Relaxed structures: amorphous Al0.8Mg0.2O1.02N0.25 on GaN

The learned potential PET-MAD made the insulator by melting and quenching. DFT then relaxed each cell, the stacks only partly.

A periodic stack with two interfaces, and hydrogen caps where the channel is cut (Al48Ga120H18Mg12N136O69), relaxed in r2SCAN:
403
Lattice="9.5674 5.5237 0 -9.5674 5.5237 0 0 0 46.3096" pbc="T T T"
Ga -1.626 2.786 0.001
Ga 3.197 5.472 0.024
Ga -3.175 5.573 -0.001
Ga 1.555 2.745 0.088
Ga 6.329 5.547 0.067
Ga -1.612 8.379 0.054
Ga -0.028 5.539 0.319
N 3.19 1.844 0.59
N -4.758 4.612 0.621
N 0.001 7.406 0.56
N 3.181 7.35 0.562
N 1.554 10.122 0.563
N -3.179 1.86 0.674
N -0.036 1.86 0.677
N -1.617 4.613 0.682
N 1.558 4.594 0.687
N 4.777 4.564 0.678
N 7.965 4.662 0.685
N -3.173 7.398 0.671
Ga 3.188 7.372 2.525
Ga 1.588 10.121 2.54
Ga -3.195 1.848 2.598
Ga -0.011 1.839 2.61
Ga -4.78 4.598 2.566
Ga -1.615 4.594 2.638
Ga 1.606 4.597 2.646
Ga 4.785 4.593 2.605
Ga 7.972 4.619 2.612
Ga -6.367 7.36 2.572
Ga -3.192 7.369 2.6
Ga 0.01 7.398 2.59
N 0 0 3.237
N -4.784 2.762 3.237
N -1.595 2.762 3.237
N 1.595 2.762 3.237
N 4.784 2.762 3.237
N -6.378 5.524 3.237
N -3.189 5.524 3.237
N 0 5.524 3.237
N 3.189 5.524 3.237
N 6.378 5.524 3.237
N -1.595 8.286 3.237
N 1.595 8.286 3.237
Ga 0 0 5.194
Ga -4.784 2.762 5.194
Ga -1.595 2.762 5.194
Ga 1.595 2.762 5.194
Ga 4.784 2.762 5.194
Ga -6.378 5.524 5.194
Ga -3.189 5.524 5.194
Ga 0 5.524 5.194
Ga 3.189 5.524 5.194
Ga 6.378 5.524 5.194
Ga -1.595 8.286 5.194
Ga 1.595 8.286 5.194
N -3.189 1.841 5.835
N 0 1.841 5.835
N 3.189 1.841 5.835
N -7.973 4.603 5.835
N -4.784 4.603 5.835
N -1.595 4.603 5.835
N 1.595 4.603 5.835
N 4.784 4.603 5.835
N 7.973 4.603 5.835
N -3.189 7.365 5.835
N 0 7.365 5.835
N 3.189 7.365 5.835
Ga -3.189 1.841 7.792
Ga 0 1.841 7.792
Ga 3.189 1.841 7.792
Ga -7.973 4.603 7.792
Ga -4.784 4.603 7.792
Ga -1.595 4.603 7.792
Ga 1.595 4.603 7.792
Ga 4.784 4.603 7.792
Ga 7.973 4.603 7.792
Ga -3.189 7.365 7.792
Ga 0 7.365 7.792
Ga 3.189 7.365 7.792
N 0 0 8.432
N -4.784 2.762 8.432
N -1.595 2.762 8.432
N 1.595 2.762 8.432
N 4.784 2.762 8.432
N -6.378 5.524 8.432
N -3.189 5.524 8.432
N 0 5.524 8.432
N 3.189 5.524 8.432
N 6.378 5.524 8.432
N -1.595 8.286 8.432
N 1.595 8.286 8.432
Ga 0 0 10.389
Ga -4.784 2.762 10.389
Ga -1.595 2.762 10.389
Ga 1.595 2.762 10.389
Ga 4.784 2.762 10.389
Ga -6.378 5.524 10.389
Ga -3.189 5.524 10.389
Ga 0 5.524 10.389
Ga 3.189 5.524 10.389
Ga 6.378 5.524 10.389
Ga -1.595 8.286 10.389
Ga 1.595 8.286 10.389
N -3.189 1.841 11.029
N 0 1.841 11.029
N 3.189 1.841 11.029
N -7.973 4.603 11.029
N -4.784 4.603 11.029
N -1.595 4.603 11.029
N 1.595 4.603 11.029
N 4.784 4.603 11.029
N 7.973 4.603 11.029
N -3.189 7.365 11.029
N 0 7.365 11.029
N 3.189 7.365 11.029
H -3.189 1.841 12.049
H 0 1.841 12.049
H 3.189 1.841 12.049
H -7.973 4.603 12.049
H -1.595 4.603 12.049
H 4.784 4.603 12.049
H -3.189 7.365 12.049
H 0 7.365 12.049
H 3.189 7.365 12.049
H -3.189 1.841 16.009
H 0 1.841 16.009
H 3.189 1.841 16.009
H -7.973 4.603 16.009
H -1.595 4.603 16.009
H 4.784 4.603 16.009
H -3.189 7.365 16.009
H 0 7.365 16.009
H 3.189 7.365 16.009
N -3.189 1.841 17.029
N 0 1.841 17.029
N 3.189 1.841 17.029
N -7.973 4.603 17.029
N -4.784 4.603 17.029
N -1.595 4.603 17.029
N 1.595 4.603 17.029
N 4.784 4.603 17.029
N 7.973 4.603 17.029
N -3.189 7.365 17.029
N 0 7.365 17.029
N 3.189 7.365 17.029
Ga 0 0 17.669
Ga -4.784 2.762 17.669
Ga -1.595 2.762 17.669
Ga 1.595 2.762 17.669
Ga 4.784 2.762 17.669
Ga -6.378 5.524 17.669
Ga -3.189 5.524 17.669
Ga 0 5.524 17.669
Ga 3.189 5.524 17.669
Ga 6.378 5.524 17.669
Ga -1.595 8.286 17.669
Ga 1.595 8.286 17.669
N 0 0 19.626
N -4.784 2.762 19.626
N -1.595 2.762 19.626
N 1.595 2.762 19.626
N 4.784 2.762 19.626
N -6.378 5.524 19.626
N -3.189 5.524 19.626
N 0 5.524 19.626
N 3.189 5.524 19.626
N 6.378 5.524 19.626
N -1.595 8.286 19.626
N 1.595 8.286 19.626
Ga -3.189 1.841 20.266
Ga 0 1.841 20.266
Ga 3.189 1.841 20.266
Ga -7.973 4.603 20.266
Ga -4.784 4.603 20.266
Ga -1.595 4.603 20.266
Ga 1.595 4.603 20.266
Ga 4.784 4.603 20.266
Ga 7.973 4.603 20.266
Ga -3.189 7.365 20.266
Ga 0 7.365 20.266
Ga 3.189 7.365 20.266
N -3.189 1.841 22.223
N 0 1.841 22.223
N 3.189 1.841 22.223
N -7.973 4.603 22.223
N -4.784 4.603 22.223
N -1.595 4.603 22.223
N 1.595 4.603 22.223
N 4.784 4.603 22.223
N 7.973 4.603 22.223
N -3.189 7.365 22.223
N 0 7.365 22.223
N 3.189 7.365 22.223
Ga 0 0 22.863
Ga -4.784 2.762 22.863
Ga -1.595 2.762 22.863
Ga 1.595 2.762 22.863
Ga 4.784 2.762 22.863
Ga -6.378 5.524 22.863
Ga -3.189 5.524 22.863
Ga 0 5.524 22.863
Ga 3.189 5.524 22.863
Ga 6.378 5.524 22.863
Ga -1.595 8.286 22.863
Ga 1.595 8.286 22.863
N 0 0 24.82
N -4.784 2.762 24.82
N -1.595 2.762 24.82
N 1.595 2.762 24.82
N 4.784 2.762 24.82
N -6.378 5.524 24.82
N -3.189 5.524 24.82
N 0 5.524 24.82
N 3.189 5.524 24.82
N 6.378 5.524 24.82
N -1.595 8.286 24.82
N 1.595 8.286 24.82
Ga 0.002 1.846 25.441
Ga 3.196 1.848 25.436
Ga 1.597 4.603 25.439
Ga -3.18 1.84 25.479
Ga -4.769 4.603 25.454
Ga -1.593 4.608 25.478
Ga 4.787 4.592 25.466
Ga 7.957 4.597 25.463
Ga -3.189 7.348 25.501
Ga 0.003 7.38 25.523
Ga 3.179 7.377 25.494
Ga 1.586 10.116 25.477
N -3.148 1.835 27.441
N 0.025 1.84 27.362
N -4.766 4.587 27.373
N -1.544 4.611 27.412
N 1.632 4.606 27.371
N 4.786 4.557 27.423
N 7.904 4.58 27.404
N -6.349 7.369 27.353
N 1.553 10.118 27.435
N -3.187 7.293 27.461
N -0.005 7.402 27.542
N 3.166 7.382 27.459
Ga -6.368 5.512 27.907
Ga -4.762 2.769 28.033
Ga 1.629 2.751 27.998
Ga 0.067 5.526 28.012
Ga 3.217 5.524 27.982
Ga 9.497 5.523 27.956
Ga -1.54 2.769 28.053
Ga 6.318 5.532 28.09
Ga -4.763 8.222 28.08
Ga -1.665 8.283 28.116
Ga -3.189 5.436 28.2
Ga 1.591 8.333 28.297
O -6.315 5.642 29.715
O 8.92 5.811 29.725
O 4.853 8.215 29.839
N 1.718 2.719 29.9
O -1.094 2.95 29.872
O 0.322 5.306 29.917
O 3.225 5.412 29.879
O -2.093 8.645 29.941
N -2.974 5.14 30.038
O 6.072 5.382 29.974
O -4.83 7.987 29.972
N 1.711 8.517 30.201
Al 0.185 1.757 30.519
Al -1.274 4.66 30.467
Al 1.81 4.45 30.59
Al 7.66 4.82 30.58
Al -6.432 7.21 30.553
Mg 3.388 7.444 30.848
Al -4.029 3.842 30.999
Al -7.068 4.566 30.995
Al 4.619 4.904 31.091
Al -3.278 7.779 31.102
O -8.121 6.003 31.32
Al 0.625 8.019 31.633
O -0.941 7.364 31.871
O 5.655 3.739 32.046
N -5.518 4.313 31.975
O 4.392 6.347 32.12
O -0.275 1.928 32.231
N 2.603 4.341 32.213
O -1.155 4.654 32.223
O 8.27 4.969 32.188
O -3.161 2.784 32.33
O -5.982 7.183 32.285
O -3.349 6.536 32.442
Al -9.259 5.677 32.642
O 1.026 9.478 32.694
O 1.748 7.143 32.794
Al -1.476 3.045 32.866
Al -4.97 5.803 32.873
Al -1.616 6.235 33.022
Al 2.912 2.911 33.321
Al 2.82 5.806 33.38
Al 5.43 7.193 33.443
Al 5.705 4.049 33.855
O 6.341 5.766 33.883
Al 7.902 4.968 33.997
Al 1.598 8.481 34.04
O -0.147 0.199 34.375
O 4.069 3.93 34.447
O 3.865 6.853 34.413
O -1.229 3.05 34.562
O -4.984 5.993 34.591
N -2.361 8.954 34.595
N -1.279 6.194 34.807
N 2.158 2.275 34.93
O 1.815 5.258 34.911
O 2.862 9.283 34.942
O -3.79 2.734 35.093
Mg 0.157 1.861 35.294
Al -1.257 7.953 35.541
Al 4.102 8.161 35.523
Al 0.404 6.073 35.631
N 0.644 8.06 35.63
Al 2.682 3.893 35.663
Al -6.267 6.487 35.708
Mg -3.394 6.319 35.781
Al -2.321 3.324 35.921
O -7.491 5.521 36.617
Al 1.87 9.21 36.56
O -3.007 4.656 36.874
O -1.019 2.642 37.028
O -5.045 6.818 36.993
O -1.971 7.404 37.096
O 3.375 8.162 37.112
O 0.346 5.393 37.309
O 2.555 3.838 37.412
O 7.426 5.714 37.682
Mg -1.547 5.551 37.882
Mg 0.605 3.374 37.955
Al -1.197 1.418 38.416
Mg 3.933 2.744 38.392
Mg -4.44 5.354 38.355
Al -7.735 5.767 38.365
O 5.671 3.544 38.482
O 1.713 9.474 38.48
O 0.584 1.433 38.592
Mg 1.967 5.393 38.624
Al -2.687 7.822 38.639
Al 3.102 8.387 38.837
Al 6.809 4.817 39.024
O -6.391 6.515 39.228
N -2.842 6.179 39.393
O -5.174 3.82 39.516
O 2.97 6.808 39.569
O -1.909 2.651 39.701
O -1.77 8.901 39.734
N 0.593 4.27 39.979
O 5.706 5.933 39.968
O 3.386 4.234 40.057
O 8.221 5.877 40.104
Al 4.076 5.785 40.547
Al -0.818 3.441 40.794
Al 6.862 6.949 40.827
Al 2.062 3.733 41.058
Mg -6.523 6.122 41.062
Al -4.893 3.788 41.239
Al -2.989 6 41.159
Al -1.202 8.364 41.286
Al -0.244 0.232 41.424
Al 0.25 5.687 41.439
O -8.183 5.13 41.538
N 0.373 7.486 41.485
O -1.505 4.872 41.722
O -3.584 2.723 41.81
N -4.589 5.468 41.94
O -0.23 2.044 41.992
O -2.549 7.489 42.131
O 3.157 8.867 42.061
O 2.83 2.453 42.246
O 4.21 6.168 42.278
Al 1.296 8.895 42.276
O -0.82 9.791 42.334
N 1.487 4.821 42.453
O 7.099 6.175 42.468
Mg 2.499 6.407 43.263
Al 5.569 6.811 43.27
Mg -2.922 4.075 43.421
Mg -5.52 6.672 43.359
Al 2.331 3.705 43.565
Al 7.712 4.941 43.695
Al -0.228 2.042 43.794
Al -6.12 3.618 43.82
Al -2.878 7.467 43.865
N 1.827 8.264 44.141
N -4.551 2.788 44.326
O -4.527 7.925 44.426
O -0.473 0.38 44.469
O 1.319 2.61 44.534
O -1.502 3.023 44.467
O -6.273 5.285 44.463
O -2.742 5.814 44.509
O -1.858 8.747 44.535
O 3.068 4.921 44.606
O 6.217 5.56 44.559
Ga 1.602 8.288 46.013
Ga -4.731 2.742 46.199
Ga -0.036 0.044 46.302
Ga -6.381 5.497 46.29
Ga -4.759 8.285 46.254

A periodic stack with two interfaces, and hydrogen caps where the channel is cut (Al48Ga120H18Mg12N136O69), relaxed in r2SCAN:
403
Lattice="9.5674 5.5237 0 -9.5674 5.5237 0 0 0 45.7668" pbc="T T T"
Ga -1.527 2.717 0.029
Ga -4.778 2.767 0.026
Ga -3.17 5.481 0.011
Ga 1.609 8.282 0.013
Ga 0.034 10.974 0.041
Ga -6.299 5.534 0.066
Ga 3.172 5.522 0.088
N -3.16 1.828 0.604
N 0.079 1.79 0.632
N -7.919 4.585 0.626
N -1.568 4.564 0.622
N -3.197 7.332 0.619
N 0.009 7.314 0.59
N -1.58 10.048 0.624
N -4.731 4.587 0.704
N 1.584 4.594 0.677
N 4.777 4.612 0.661
N -6.332 7.375 0.667
N 3.189 7.373 0.663
Ga -3.185 1.838 2.573
Ga 0.019 1.836 2.581
Ga 3.192 1.852 2.596
Ga -7.966 4.602 2.597
Ga -4.774 4.602 2.62
Ga -1.588 4.599 2.586
Ga 1.587 4.599 2.598
Ga 4.785 4.606 2.599
Ga -3.194 7.363 2.584
Ga -0.004 7.355 2.57
Ga 3.189 7.368 2.606
Ga -1.597 10.114 2.576
N 0 0 3.237
N -4.784 2.762 3.237
N -1.595 2.762 3.237
N 1.595 2.762 3.237
N 4.784 2.762 3.237
N -6.378 5.524 3.237
N -3.189 5.524 3.237
N 0 5.524 3.237
N 3.189 5.524 3.237
N 6.378 5.524 3.237
N -1.595 8.286 3.237
N 1.595 8.286 3.237
Ga 0 0 5.194
Ga -4.784 2.762 5.194
Ga -1.595 2.762 5.194
Ga 1.595 2.762 5.194
Ga 4.784 2.762 5.194
Ga -6.378 5.524 5.194
Ga -3.189 5.524 5.194
Ga 0 5.524 5.194
Ga 3.189 5.524 5.194
Ga 6.378 5.524 5.194
Ga -1.595 8.286 5.194
Ga 1.595 8.286 5.194
N -3.189 1.841 5.835
N 0 1.841 5.835
N 3.189 1.841 5.835
N -7.973 4.603 5.835
N -4.784 4.603 5.835
N -1.595 4.603 5.835
N 1.595 4.603 5.835
N 4.784 4.603 5.835
N 7.973 4.603 5.835
N -3.189 7.365 5.835
N 0 7.365 5.835
N 3.189 7.365 5.835
Ga -3.189 1.841 7.792
Ga 0 1.841 7.792
Ga 3.189 1.841 7.792
Ga -7.973 4.603 7.792
Ga -4.784 4.603 7.792
Ga -1.595 4.603 7.792
Ga 1.595 4.603 7.792
Ga 4.784 4.603 7.792
Ga 7.973 4.603 7.792
Ga -3.189 7.365 7.792
Ga 0 7.365 7.792
Ga 3.189 7.365 7.792
N 0 0 8.432
N -4.784 2.762 8.432
N -1.595 2.762 8.432
N 1.595 2.762 8.432
N 4.784 2.762 8.432
N -6.378 5.524 8.432
N -3.189 5.524 8.432
N 0 5.524 8.432
N 3.189 5.524 8.432
N 6.378 5.524 8.432
N -1.595 8.286 8.432
N 1.595 8.286 8.432
Ga 0 0 10.389
Ga -4.784 2.762 10.389
Ga -1.595 2.762 10.389
Ga 1.595 2.762 10.389
Ga 4.784 2.762 10.389
Ga -6.378 5.524 10.389
Ga -3.189 5.524 10.389
Ga 0 5.524 10.389
Ga 3.189 5.524 10.389
Ga 6.378 5.524 10.389
Ga -1.595 8.286 10.389
Ga 1.595 8.286 10.389
N -3.189 1.841 11.029
N 0 1.841 11.029
N 3.189 1.841 11.029
N -7.973 4.603 11.029
N -4.784 4.603 11.029
N -1.595 4.603 11.029
N 1.595 4.603 11.029
N 4.784 4.603 11.029
N 7.973 4.603 11.029
N -3.189 7.365 11.029
N 0 7.365 11.029
N 3.189 7.365 11.029
H -3.189 1.841 12.049
H 0 1.841 12.049
H 3.189 1.841 12.049
H -7.973 4.603 12.049
H -1.595 4.603 12.049
H 4.784 4.603 12.049
H -3.189 7.365 12.049
H 0 7.365 12.049
H 3.189 7.365 12.049
H -3.189 1.841 16.009
H 0 1.841 16.009
H 3.189 1.841 16.009
H -7.973 4.603 16.009
H -1.595 4.603 16.009
H 4.784 4.603 16.009
H -3.189 7.365 16.009
H 0 7.365 16.009
H 3.189 7.365 16.009
N -3.189 1.841 17.029
N 0 1.841 17.029
N 3.189 1.841 17.029
N -7.973 4.603 17.029
N -4.784 4.603 17.029
N -1.595 4.603 17.029
N 1.595 4.603 17.029
N 4.784 4.603 17.029
N 7.973 4.603 17.029
N -3.189 7.365 17.029
N 0 7.365 17.029
N 3.189 7.365 17.029
Ga 0 0 17.669
Ga -4.784 2.762 17.669
Ga -1.595 2.762 17.669
Ga 1.595 2.762 17.669
Ga 4.784 2.762 17.669
Ga -6.378 5.524 17.669
Ga -3.189 5.524 17.669
Ga 0 5.524 17.669
Ga 3.189 5.524 17.669
Ga 6.378 5.524 17.669
Ga -1.595 8.286 17.669
Ga 1.595 8.286 17.669
N 0 0 19.626
N -4.784 2.762 19.626
N -1.595 2.762 19.626
N 1.595 2.762 19.626
N 4.784 2.762 19.626
N -6.378 5.524 19.626
N -3.189 5.524 19.626
N 0 5.524 19.626
N 3.189 5.524 19.626
N 6.378 5.524 19.626
N -1.595 8.286 19.626
N 1.595 8.286 19.626
Ga -3.189 1.841 20.266
Ga 0 1.841 20.266
Ga 3.189 1.841 20.266
Ga -7.973 4.603 20.266
Ga -4.784 4.603 20.266
Ga -1.595 4.603 20.266
Ga 1.595 4.603 20.266
Ga 4.784 4.603 20.266
Ga 7.973 4.603 20.266
Ga -3.189 7.365 20.266
Ga 0 7.365 20.266
Ga 3.189 7.365 20.266
N -3.189 1.841 22.223
N 0 1.841 22.223
N 3.189 1.841 22.223
N -7.973 4.603 22.223
N -4.784 4.603 22.223
N -1.595 4.603 22.223
N 1.595 4.603 22.223
N 4.784 4.603 22.223
N 7.973 4.603 22.223
N -3.189 7.365 22.223
N 0 7.365 22.223
N 3.189 7.365 22.223
Ga 0 0 22.863
Ga -4.784 2.762 22.863
Ga -1.595 2.762 22.863
Ga 1.595 2.762 22.863
Ga 4.784 2.762 22.863
Ga -6.378 5.524 22.863
Ga -3.189 5.524 22.863
Ga 0 5.524 22.863
Ga 3.189 5.524 22.863
Ga 6.378 5.524 22.863
Ga -1.595 8.286 22.863
Ga 1.595 8.286 22.863
N 0 0 24.82
N -4.784 2.762 24.82
N -1.595 2.762 24.82
N 1.595 2.762 24.82
N 4.784 2.762 24.82
N -6.378 5.524 24.82
N -3.189 5.524 24.82
N 0 5.524 24.82
N 3.189 5.524 24.82
N 6.378 5.524 24.82
N -1.595 8.286 24.82
N 1.595 8.286 24.82
Ga -0.009 1.849 25.443
Ga -7.972 4.605 25.443
Ga -6.38 7.361 25.446
Ga -3.179 1.85 25.493
Ga -4.779 4.608 25.502
Ga -1.599 4.611 25.503
Ga 1.579 4.62 25.46
Ga 4.777 4.608 25.457
Ga 7.959 4.601 25.459
Ga -3.179 7.362 25.476
Ga -0.003 7.365 25.466
Ga 3.188 7.362 25.457
N 3.165 1.843 27.393
N -0.019 1.872 27.386
N -7.999 4.627 27.383
N 4.733 4.62 27.407
N 7.917 4.642 27.397
N 1.517 4.656 27.397
N -3.173 7.389 27.416
N -0.006 7.41 27.397
N 3.175 7.355 27.4
N -3.156 1.885 27.471
N -4.805 4.616 27.48
N -1.627 4.643 27.468
Ga -0.039 0.023 27.944
Ga 1.572 2.802 27.951
Ga 4.77 2.762 27.967
Ga 3.126 5.517 28.031
Ga 1.596 8.315 28
Ga -1.546 2.819 28.117
Ga -6.425 5.533 28.056
Ga 6.321 5.552 28.073
Ga -1.569 8.344 28.094
Ga 4.764 8.261 28.074
Ga -3.217 5.573 28.185
Ga -0.068 5.62 28.155
O -0.121 0.094 29.791
O 1.597 2.945 29.786
O -4.748 8.175 29.822
O 2.899 5.376 29.926
O -6.549 5.528 29.933
O 6.048 5.557 29.892
O 4.62 8.083 29.893
O 1.633 8.369 29.856
O -1.153 3.018 30.033
N -1.498 8.411 30.003
N -3.172 5.692 30.122
N -0.079 5.723 30.11
Al 1.361 4.574 30.497
Al -3.129 7.584 30.491
Al -1.657 4.756 30.736
Mg 2.939 1.897 30.764
Mg -4.83 4.362 30.774
Mg 3.08 7.203 30.819
Al 0.201 7.727 30.792
Al -0.343 1.537 30.923
Mg 4.618 4.479 30.865
Al -1.315 10.101 30.938
Al -7.884 4.847 31.07
Al 6.075 6.911 31.17
O -3.275 3.155 31.632
O 0.21 9.44 31.723
O 1.238 1.035 31.759
N 7.781 6.213 31.785
O -3.28 8.614 31.945
O 4.507 6.27 31.995
O 3.592 3.233 32.165
O 1.079 4.174 32.161
O 1.347 7.154 32.195
N -6.572 4.293 32.362
O -1.732 5.053 32.67
Al -4.533 8.144 33.034
Al -2.706 3.634 33.172
Mg 0.301 5.662 33.286
Al 2.019 8.472 33.276
Al 2.198 3.565 33.398
N -4.322 6.392 33.591
Al -5.352 4.808 33.69
Mg 7.778 6.01 33.847
Mg -8.091 6.057 33.764
Al 4.011 6.218 33.769
Al -2.446 6.296 33.998
O -0.924 7.247 34.004
O -4.152 3.645 34.177
O 2.718 5.045 34.248
O 2.594 2.077 34.26
O -2.022 2.537 34.324
O 3.182 7.666 34.276
N 5.637 6.084 34.578
O 1.084 9.343 34.609
O 5.004 3.176 34.716
O 0.574 3.996 34.686
O -0.057 1.05 34.763
O -1.913 9.773 34.823
Al -0.586 8.678 35.012
Al -3.677 2.239 35.182
Al -0.465 2.663 35.198
O -6.241 5.29 35.151
Al -5.512 7.103 35.165
Al 5.995 4.492 35.353
O -2.376 5.54 35.524
Al 1.754 4.85 35.91
Al -7.389 4.283 36.062
O 0.413 5.882 36.544
O -1.25 3.314 36.681
Al -1.268 5.107 36.75
O 3.26 5.536 36.787
O -0.339 8.625 36.772
O -5.63 7.498 36.92
O 5.574 7.742 36.917
O 1.973 3.403 37.014
O 5.589 4.281 37.103
O -8.056 5.608 37.064
O 2.757 8.496 37.117
Al 3.926 7.094 37.314
Al 3.799 3.889 37.422
Al 2.23 1.664 37.528
O 7.675 6.196 37.549
Al -0.084 7.155 37.737
Mg -0.287 10.555 37.716
Al -2.201 2.444 37.948
Al 6.606 5.027 38.355
N -1.483 5.998 38.392
Mg -2.993 7.351 38.659
Al 2.462 8.418 38.927
O -2.133 9.105 39.011
O 0.851 7.764 39.081
O 3.904 3.981 39.219
N 3.688 7.071 39.212
N -3.528 3.747 39.302
N 2.055 1.785 39.391
N -0.942 2.969 39.354
O -6.629 4.495 39.509
O -4.604 6.698 39.521
Al -1.873 4.625 39.732
O 6.157 6.057 39.695
N -0.169 10.916 39.786
Al 0.885 3.245 39.864
Al -4.85 4.957 39.922
Al 3.734 2.37 40.016
O 1.449 4.885 40.032
Al 5.301 7.681 39.959
Al -7.95 5.58 40.14
Al 3.129 5.511 40.254
Al -0.788 1.497 40.485
Al -1.236 9.552 40.528
Mg 0.358 6.645 40.639
O -1.476 5.661 41.263
O 0.341 2.618 41.536
O 6.78 3.985 41.548
O -4.848 4.871 41.623
Al 6.043 5.694 41.556
O -0.188 8.591 41.597
O 3.507 2.507 41.713
O 4.193 5.08 41.749
O 7.79 6.369 41.731
O 2.106 6.72 41.707
O 5.385 7.377 41.655
O -7.854 5.215 41.891
Mg -7.003 6.717 42.821
Mg 3.953 7.053 42.81
Al 0.77 9.527 42.762
Al 3.5 3.797 42.949
Al -1.704 6.036 43.013
Al 0.28 3.403 43.144
Al -4.714 4.62 43.278
Al 1.451 6.437 43.296
Al -3.017 9.123 43.255
Al 8.117 6.301 43.409
N -0.038 5.347 43.688
N 1.939 2.975 43.825
O -1.918 7.787 43.81
O 4.922 3.17 43.912
O -3.1 5.27 43.881
N 6.601 5.373 43.85
O 1.376 8.186 43.887
O -0.055 10.754 43.899
O -1.09 2.463 43.953
O -5.006 3.012 43.993
O 2.956 5.701 44.001
O -5.952 5.641 44.055
Ga 1.69 2.775 45.686
Ga 0.014 5.449 45.688
Ga 6.362 5.493 45.7
Ga -1.593 8.193 45.72
Ga 4.792 2.775 45.759
